Relaxed structures from a DFT study of an N vacancy near the interface of Si3N4 on the polar faces of Al0.25Ga0.75N

They can include metastable forms and reference structures, such as a clean host or a free molecule. Learned potentials proposed many of the starting structures, and made any amorphous part.

A periodic cell (Al40Ga110H42N291Si100, charge -1), relaxed in HSE06:
583
Lattice="11.0371 11.4701 0 -11.9201 11.4701 0 -0.3003 -0.2072 23.7841" pbc="T T T"
H -4.225 10.306 0.02
H 7.497 10.329 0.091
N 0.029 6.594 0.529
N -1.731 12.667 0.472
N -0.417 18.109 0.545
Al 0.211 1.469 0.605
N 0.714 3.452 0.745
N -2.328 4.385 0.676
N -2.757 15.882 0.679
N -0.932 9.659 0.831
N -7.203 11.08 0.762
N 4.299 11.065 0.779
N -4.946 13.445 0.802
N -8.112 14.171 0.803
N 3.373 14.185 0.844
N 0.298 14.992 0.84
N -5.85 16.485 0.759
N 5.63 16.495 0.784
N -3.192 7.362 0.922
N -6.261 8.044 0.927
N 5.215 8.016 0.928
N 2.105 8.876 0.851
N 6.53 13.448 0.861
N -3.637 18.837 0.936
N 1.64 20.379 0.889
N -1.417 21.172 0.929
N 3.065 5.754 0.993
N -4.029 10.415 1.004
N 1.183 11.872 0.962
N 2.638 17.279 0.986
N 7.469 10.402 1.095
N -10.329 11.877 1.062
Ga -3.192 13.963 1.24
Ga -1.345 7.82 1.328
Al -2.243 10.954 1.312
Ga 2.501 4.029 1.435
Ga -0.544 4.774 1.381
Ga 1.762 7.018 1.375
Al 0.823 10.172 1.423
Ga -5.406 11.739 1.422
Ga -8.599 12.375 1.439
Ga 2.912 12.354 1.438
Al -0.046 13.141 1.355
Ga 8.258 13.954 1.42
Ga -6.261 14.652 1.388
Ga 5.228 14.655 1.428
Ga -0.98 16.342 1.4
Ga -4.107 17.036 1.446
Ga 1.326 18.523 1.399
Ga -1.805 19.328 1.367
Ga -3.648 5.555 1.45
Al 4.728 6.237 1.462
Ga -4.507 8.622 1.546
Ga -7.606 9.336 1.502
Ga 3.881 9.317 1.499
Ga 6.095 11.733 1.454
N 9.692 12.702 1.541
Ga 2.123 15.562 1.471
Al 4.307 17.737 1.47
Al 0.344 21.652 1.502
Ga 6.954 8.616 1.572
Al 9.206 10.937 1.619
N -2.268 10.919 3.233
N -0.52 4.758 3.308
N -1.386 7.803 3.293
N 0.843 10.057 3.331
N -0.1 13.213 3.273
N -3.145 13.972 3.251
N -0.973 16.299 3.314
N -1.834 19.274 3.327
N 2.514 3.993 3.393
N -3.675 5.554 3.378
N 4.791 6.296 3.381
N 1.707 7.085 3.373
N -7.603 9.319 3.429
N 3.871 9.301 3.427
N -5.421 11.667 3.371
N 6.061 11.654 3.412
N -8.463 12.416 3.386
N 3.031 12.413 3.389
N 8.244 14.042 3.42
N -6.285 14.777 3.351
N 5.18 14.788 3.387
N 2.108 15.52 3.417
N -4.117 16.998 3.371
N 4.366 17.796 3.39
N 1.27 18.584 3.395
N 0.381 21.559 3.396
N -4.549 8.61 3.454
N 6.906 8.576 3.482
N 9.176 10.813 3.475
Ga -1.362 1.257 3.741
Al 2.998 5.78 3.902
Ga -0.948 9.617 3.925
Ga 1.227 11.899 3.915
Ga -10.303 11.978 3.934
Ga -1.838 12.695 3.937
Ga -4.943 13.474 3.922
Al 2.582 17.295 3.93
Ga 0.765 3.35 3.988
Ga -2.302 4.303 4.006
Ga -0.048 6.542 3.983
Ga -3.167 7.336 3.979
Al 5.178 8.046 4.027
Al -6.281 8.075 4.02
Al 2.114 8.827 3.997
Ga -4.046 10.428 3.967
Ga -7.165 11.139 4.041
Ga 4.318 11.125 4.048
Ga 6.501 13.471 4
Ga -8.044 14.211 3.986
Ga 3.432 14.216 4.002
Ga 0.342 14.976 3.97
Ga -2.736 15.743 3.952
Al -5.856 16.507 3.976
Al 5.63 16.519 3.989
Ga -0.491 18.053 4.012
Ga -3.615 18.793 3.996
Al 1.678 20.33 4.024
Ga -1.386 21.061 4.032
Ga 7.392 10.393 4.063
N 2.978 5.815 5.84
N -1.385 1.219 5.856
N -2.24 4.311 5.948
N -0.047 6.537 5.939
N -3.159 7.354 5.918
N -6.298 8.121 5.9
N 5.167 8.107 5.908
N 2.145 8.832 5.9
N -0.959 9.634 5.879
N -4.07 10.447 5.92
N -10.237 11.917 5.923
N 1.234 11.915 5.893
N -1.837 12.683 5.891
N -4.945 13.417 5.898
N -8.038 14.207 5.93
N 3.431 14.208 5.946
N 0.317 14.998 5.926
N -2.682 15.756 5.904
N -5.828 16.496 5.862
N 5.65 16.504 5.876
N 2.544 17.301 5.859
N -3.602 18.813 5.934
N 1.716 20.309 5.921
N 0.759 3.523 5.95
N 7.379 10.43 5.997
N -7.123 11.121 5.991
N 4.34 11.111 6.002
N 6.507 13.408 5.961
N -0.485 18.008 5.962
N -1.384 21.085 5.962
Ga 2.549 4.03 6.523
Al -0.505 4.786 6.538
Ga -3.622 5.554 6.515
Ga 4.749 6.297 6.513
Al 1.706 7.071 6.483
Ga -1.376 7.854 6.528
Ga -4.514 8.637 6.506
Ga 6.951 8.617 6.533
Al 3.872 9.346 6.531
Al -7.593 9.356 6.532
Ga 0.816 10.129 6.544
Ga -2.28 10.902 6.538
Ga 9.199 10.923 6.523
Al -5.386 11.674 6.53
Ga 8.319 13.945 6.488
Ga -3.172 13.954 6.51
Ga -6.267 14.714 6.532
Ga 2.11 15.51 6.53
Al -0.951 16.254 6.532
Ga -4.063 17.01 6.502
Ga 4.319 17.782 6.521
Al 1.268 18.55 6.501
Ga 0.351 1.714 6.564
Ga -10.651 10.135 6.575
Al 6.072 11.667 6.571
Ga -8.482 12.425 6.571
Ga 2.99 12.421 6.572
Ga -0.071 13.192 6.557
Ga 5.204 14.722 6.555
Ga -1.824 19.315 6.568
N -0.492 4.782 8.434
N -3.666 5.549 8.449
N 1.717 7.082 8.377
N -7.56 9.32 8.421
N 3.909 9.316 8.422
N -5.391 11.677 8.436
N -0.939 16.245 8.428
N -4.104 17.007 8.438
N 1.276 18.552 8.391
N 0.407 1.687 8.544
N -2.732 2.491 8.451
N 2.605 3.995 8.487
N -6.662 6.308 8.482
N 4.814 6.301 8.476
N -1.38 7.899 8.473
N -4.54 8.619 8.451
N 6.932 8.605 8.473
N -10.635 10.179 8.545
N 0.835 10.179 8.52
N -2.275 10.904 8.492
N 9.2 10.906 8.496
N 6.072 11.674 8.469
N -8.503 12.461 8.535
N 2.967 12.461 8.536
N -0.035 13.158 8.529
N -3.171 13.96 8.453
N -6.297 14.742 8.491
N 5.172 14.75 8.511
N 2.157 15.468 8.491
N -1.827 19.358 8.503
Ga -2.289 4.298 9.021
Ga -0.046 6.592 9.026
Ga -3.172 7.352 9.018
Al -6.261 8.081 9.032
Al 5.208 8.076 9.033
Ga -2.732 15.767 9.031
Ga -0.486 18.057 9.035
Ga -3.619 18.811 9.029
Ga -1.404 1.225 9.106
Ga 0.836 3.502 9.13
Al -5.383 5.027 9.061
Ga 3.01 5.802 9.088
Ga -9.328 8.843 9.113
Ga 2.141 8.843 9.108
Ga -4.059 10.4 9.082
Ga 7.419 10.398 9.083
Ga -7.175 11.125 9.067
Ga 4.292 11.121 9.078
Ga -1.842 12.694 9.107
Ga -4.947 13.459 9.088
Ga 6.531 13.463 9.09
Al -8.03 14.218 9.104
Al 3.443 14.218 9.113
Ga 0.392 14.972 9.135
Al -5.825 16.491 9.05
Ga 2.573 17.274 9.096
Ga -0.928 9.682 9.186
Al -10.21 11.916 9.175
Al 1.264 11.911 9.17
Ga -1.373 21.155 9.188
N -2.286 4.311 10.948
N -3.137 7.376 10.927
N -6.266 8.077 10.919
N 5.204 8.08 10.919
N -5.797 16.463 10.943
N -3.583 18.839 10.935
N -5.354 4.995 10.954
N 2.961 5.838 11.034
N -0.019 6.638 10.951
N -4.049 10.404 11.046
N 7.425 10.405 11.05
N -7.214 11.038 11.008
N 4.255 11.039 11.018
N -8.02 14.228 11.003
N 3.453 14.226 11.012
N -2.73 15.776 10.955
N 2.523 17.302 11.043
N -0.461 18.1 10.957
N -1.416 1.29 11.053
N 0.819 3.493 11.131
N -9.297 8.791 11.076
N 2.171 8.799 11.077
N -10.234 11.917 11.1
N 1.236 11.914 11.093
N -1.857 12.759 11.051
N -4.883 13.444 11.059
N 6.59 13.446 11.064
N 0.374 14.958 11.133
N -0.926 9.748 11.207
N -1.366 21.217 11.211
Ga -0.513 4.86 11.52
Ga -0.957 16.325 11.529
Al 0.347 1.705 11.643
Al -2.699 2.577 11.566
Ga -3.618 5.614 11.582
Ga -6.698 6.266 11.563
Ga 4.778 6.269 11.55
Ga -1.382 7.893 11.601
Ga -4.495 8.589 11.564
Ga 6.979 8.591 11.561
Al -7.552 9.255 11.602
Al 3.919 9.258 11.602
Ga -5.455 11.63 11.587
Ga 6.019 11.633 11.592
Al -0.095 13.171 11.649
Al -3.137 14.043 11.577
Ga -6.253 14.692 11.621
Ga 5.222 14.692 11.629
Ga -4.066 17.081 11.587
Ga -1.825 19.362 11.601
Al 1.667 7.066 11.676
Ga 9.127 11.021 11.747
Ga -8.444 12.43 11.708
Ga 3.024 12.428 11.714
Al 1.227 18.531 11.676
Ga 2.604 4.054 11.777
Ga -2.349 11.02 11.752
Ga 2.159 15.52 11.788
Ga -10.533 10.105 11.851
Ga 0.936 10.11 11.865
H 0.223 1.53 13.223
H -0.213 12.974 13.229
H -8.187 12.595 13.287
H 3.246 12.584 13.295
N -2.549 2.956 13.367
N 5.021 6.116 13.442
N 6.983 8.282 13.449
N -5.807 11.495 13.42
N 5.656 11.503 13.429
N -2.971 14.415 13.382
N -0.678 5.201 13.451
N -3.395 5.772 13.498
N -6.461 6.099 13.459
N 1.396 7.157 13.549
N -1.484 7.815 13.494
N -4.492 8.276 13.452
N -1.123 16.663 13.454
N -3.845 17.234 13.501
N 0.952 18.615 13.548
N -1.93 19.274 13.493
N 2.968 4.294 13.648
N -7.405 8.674 13.551
N 4.056 8.694 13.553
N -6.33 14.613 13.719
N 5.131 14.61 13.738
N 2.51 15.752 13.663
N -9.858 9.818 13.777
N 1.57 9.834 13.815
N -2.885 11.473 13.804
N 8.578 11.479 13.792
H -0.008 4.541 13.868
Si -2.323 4.566 13.925
H -7.209 9.608 13.942
H 4.261 9.628 13.94
H -5.357 14.867 13.923
H 6.103 14.867 13.941
Si -2.766 16.034 13.932
H -0.46 15.999 13.878
Si -3.077 7.412 14.008
Si -5.978 7.608 14.044
Si 5.492 7.624 14.036
Si -3.527 18.879 14.005
Si -0.212 6.843 14.112
Si -0.656 18.304 14.111
Si -7.349 16.133 14.197
Si 4.11 16.122 14.22
H 0.485 2.68 14.283
Si 2.383 8.352 14.315
H 9.329 10.989 14.332
H 0.016 14.125 14.314
Si 1.958 19.8 14.303
H -2.146 10.982 14.357
Si -6.289 12.828 14.444
Si -4.509 11.195 14.484
Si 6.962 11.202 14.485
Si 5.182 12.834 14.46
Si 8.408 13.203 14.542
Si -3.062 13.196 14.564
N 0.59 3.401 15.006
N 0.119 14.866 15.016
Si 2.206 3.926 15.12
Si -10.524 10.606 15.06
Si 0.906 10.614 15.112
N -4.64 12.861 15.143
N 6.836 12.869 15.148
Si 1.737 15.386 15.131
N -10.335 12.281 15.308
N 1.098 12.286 15.381
N -1.197 22.124 15.434
N -0.795 10.665 15.534
N -2.262 4.313 15.591
N -2.713 15.789 15.6
N -1.341 1.849 15.698
N 5.693 7.677 15.745
N -3.004 7.862 15.714
N -8.507 14.239 15.688
N 2.932 14.228 15.715
N -3.456 19.331 15.709
N -5.776 7.658 15.755
N -4.877 10.186 15.784
N 6.598 10.197 15.79
N -7.233 11.958 15.757
N 4.231 11.966 15.774
N -1.808 13.316 15.766
N -0.372 6.803 15.864
N -7.181 16.336 15.921
N -0.827 18.259 15.86
Si -0.051 0.818 16.024
Si -0.837 3.467 16.008
N -8.656 8.041 15.997
N 2.816 8.064 16.007
Si -1.298 14.938 16.031
N 4.26 16.32 15.951
Si -0.525 12.291 16.137
Si -8.86 12.673 16.105
Si 2.593 12.667 16.148
H -2.417 5.109 16.194
H -2.878 16.582 16.203
N 1.978 5.269 16.256
Si -4.433 8.598 16.291
Si 7.04 8.606 16.289
N 1.506 16.734 16.256
Si -1.661 7.592 16.748
Si -7.094 7.938 16.744
Si 4.384 7.96 16.743
N -10.172 10.031 16.704
N 1.291 10.036 16.75
Si -2.107 19.064 16.736
Si -6.192 10.881 16.772
Si 5.28 10.891 16.779
Si -7.33 14.844 16.81
Si 4.093 14.833 16.849
H -5.457 13.536 16.911
H 5.974 13.548 16.926
Si 3.483 5.423 17.039
Si 0.514 5.768 16.999
Si 0.051 17.233 17.006
Si 2.998 16.881 17.059
Si -0.794 21.684 17.068
Si -0.358 10.214 17.154
N -0.394 4.244 17.441
Si -8.961 9.17 17.425
Si 2.519 9.182 17.447
N -7.229 9.59 17.358
N 4.248 9.603 17.372
N -0.847 15.699 17.47
N -6.183 13.856 17.555
N 5.255 13.857 17.584
N -0.114 0.34 17.729
H -4.661 6.081 17.702
N -9.311 12.861 17.739
H -5.095 17.541 17.701
N -1.601 20.411 17.743
N -1.171 8.928 17.788
N 2.157 12.844 17.793
N -2.068 6.444 17.943
N 4.086 6.731 17.943
N -0.576 11.802 17.861
N -2.507 17.926 17.941
N 3.572 4.039 18.037
N -4.39 8.786 18.005
N 7.086 8.796 18.003
N -5.067 11.609 18.025
N 6.404 11.618 18.027
N 3.616 18.188 17.953
N 3.054 15.494 18.065
H -9.863 12.128 18.154
H 1.605 12.106 18.2
H 8.289 13.679 18.285
N 0.616 6.766 18.436
N 0.169 18.239 18.432
H -3.191 13.644 18.597
Si -3.541 6.022 18.657
Si -4.104 10.381 18.731
Si 7.385 10.394 18.717
Si -9.168 14.231 18.744
Si -3.975 17.491 18.654
N -1.867 2.247 18.786
Si 2.238 14.217 18.805
Si -1.429 3.924 18.861
Si -1.844 15.384 18.911
Si -6.015 12.784 19.003
Si 5.474 12.779 19.015
N -2.255 13.703 18.982
Si -1.105 0.751 19.085
N -3.124 4.462 19.21
Si -0.897 6.524 19.228
N -9.356 8.857 19.164
N 2.124 8.869 19.183
N -3.544 15.93 19.206
Si -1.342 18.017 19.226
N -2.492 10.69 19.35
N 9.006 10.724 19.259
Si -1.547 12.172 19.277
Si -1.792 20.815 19.444
Si -1.361 9.311 19.489
Si -4.968 8.144 19.568
Si 6.531 8.165 19.575
Si 4.3 6.318 19.666
Si 3.835 17.767 19.674
N 1.412 3.102 19.766
Si 1.614 7.293 19.783
N -6.9 11.401 19.804
N 4.557 11.434 19.816
N 0.864 14.519 19.833
Si 1.166 18.756 19.781
N -0.529 4.979 19.904
N -8.002 13.744 19.894
N -0.974 16.48 19.931
N 3.38 13.78 19.986
N -6.474 16.403 20.029
N 4.974 16.397 20.033
N 2.592 5.903 20.11
N -3.975 6.884 20.105
N -6.576 7.944 20.115
N 4.924 7.965 20.119
N 2.123 17.353 20.129
N -4.401 18.362 20.102
N -1.574 7.788 20.168
N -4.823 9.766 20.172
N 6.691 9.793 20.179
N -5.481 13.98 20.22
N 5.96 13.981 20.232
N -2.012 19.295 20.151
Si -4.378 4.086 20.303
N -9.726 11.811 20.287
Si -4.794 15.555 20.299
Si 1.165 4.696 20.433
N -0.01 9.904 20.434
Si -9.743 10.088 20.389
Si 1.738 10.081 20.428
N 1.709 11.806 20.367
N -0.45 21.409 20.396
Si 0.691 16.15 20.476
Si -6.681 9.751 20.648
Si -8.107 12.203 20.628
Si -6.994 14.853 20.595
Si 4.454 14.857 20.625
N -0.417 1.056 20.673
Si 4.824 9.781 20.661
Si 3.343 12.217 20.666
Si 1.191 1.65 20.77
H -0.789 22.273 20.828
Si 0.693 13.084 20.912
H -0.37 10.713 20.954
N -0.924 12.417 21.002
Si -2.776 7.387 21.326
H 0.153 8.228 21.346
Si -3.207 18.88 21.32
N 0.701 7.372 21.394
N 0.253 18.856 21.398
H -0.294 19.714 21.35
N -8.334 9.903 21.501
N 3.172 9.915 21.517
Si -4.208 10.103 21.771
Si 7.318 10.139 21.79
N -4.158 4.359 22.039
N -3.545 11.761 22.011
N -4.571 15.817 22.039
N 0.796 4.84 22.142
N 8.099 11.742 22.053
Si -1.376 1.233 22.18
N -1.938 6.04 22.208
N -3.265 8.76 22.179
N 8.22 8.76 22.194
H 7.329 12.388 22.244
N -7.416 15.117 22.242
N 0.332 16.314 22.19
N -2.368 17.518 22.207
N 1.678 2.301 22.309
N -1.401 3.08 22.288
N -5.945 10.156 22.255
N 5.571 10.202 22.256
H -4.354 12.314 22.308
N -7.842 12.42 22.308
N 3.63 12.426 22.345
N 4.054 15.128 22.277
H 5.448 6.146 22.399
H -6.052 6.15 22.422
Si -2.108 12.734 22.378
N 1.223 13.779 22.402
N -1.813 14.517 22.384
Si -0.169 6.23 22.483
Si -0.608 17.726 22.5
Si -2.539 4.396 22.679
Si -2.962 15.893 22.692
Si 0.339 3.349 22.81
Si -7.432 10.834 22.796
Si 4.079 10.847 22.815
Si -6.167 16.225 22.788
Si 5.305 16.232 22.813
Si -8.509 13.885 22.864
Si 2.977 13.892 22.907
Si -0.076 14.831 22.9
H 1.874 8.657 23.615
H -1.285 9.43 23.593
H -3.542 7.306 23.696
H -6.534 7.88 23.691
H 4.955 7.86 23.693
H -3.982 18.804 23.711
H 1.382 20.179 23.652
H -1.828 21.007 23.696
